Relaxed point defects in La5Au2Bi (I4/mcm)

Each is one defect in a periodic cell, named by the atoms that it adds and removes. Nearby atoms may have rearranged, and its site needn't be the most stable one. Unless it was free, the lattice is the bulk crystal's, which may come from another functional.

One Bi vacancy (Au16Bi7La40, net moment 8.5 μB), relaxed in r2SCAN+rVV10:
63
Lattice="-8.4851 -8.4851 0 0 -16.9701 0 -16.9701 -16.9701 13.7605" pbc="T T T"
La -4.243 -12.728 0.002
La -4.243 -4.243 0.002
Au -7.323 -22.377 0.161
Au -3.079 -15.808 0.161
Au -5.407 -9.647 0.161
Au -1.162 -3.079 0.161
La -8.485 -8.485 1.232
La -7.157 -19.846 1.95
La -5.609 -15.642 1.95
La -9.813 -14.094 1.95
La -2.876 -9.813 1.95
La -9.829 -22.481 2.035
La -2.974 -18.314 2.035
La -7.141 -11.46 2.035
La -5.511 -7.141 2.035
Bi -8.485 -16.97 3.44
Bi -4.243 -12.728 3.44
Bi -4.243 -4.243 3.44
La -11.46 -24.111 4.845
La -7.141 -22.481 4.845
La -13.996 -18.314 4.845
La -9.829 -11.46 4.845
La -14.094 -26.783 4.931
La -9.813 -19.846 4.931
La -11.361 -15.642 4.931
La -7.157 -14.094 4.931
La -8.485 -8.485 5.648
Au -11.564 -26.617 6.719
Au -9.647 -22.377 6.719
Au -15.808 -20.049 6.719
Au -13.892 -15.808 6.719
Au -15.81 -28.527 6.922
Au -13.899 -24.295 6.922
La -12.728 -21.213 6.878
Au -11.557 -18.13 6.922
Au -9.645 -13.899 6.922
La -12.728 -12.728 6.878
La -16.97 -25.455 7.012
La -15.704 -31.194 8.716
La -11.232 -24.189 8.716
La -18.236 -19.717 8.716
La -14.223 -18.236 8.716
La -18.292 -28.448 8.847
La -13.977 -26.777 8.847
La -15.649 -22.462 8.847
La -11.478 -15.649 8.847
Bi -16.97 -25.455 10.32
Bi -12.728 -21.213 10.32
Bi -16.97 -16.97 10.32
Bi -12.728 -12.728 10.32
La -22.462 -32.619 11.793
La -15.649 -28.448 11.793
La -19.963 -26.777 11.793
La -18.292 -22.462 11.793
La -19.717 -35.206 11.925
La -18.236 -31.194 11.925
La -22.708 -24.189 11.925
La -15.704 -19.717 11.925
La -16.97 -25.455 13.629
Au -22.384 -35.1 13.718
Au -24.295 -30.869 13.718
Au -18.13 -28.527 13.718
Au -20.042 -24.295 13.718
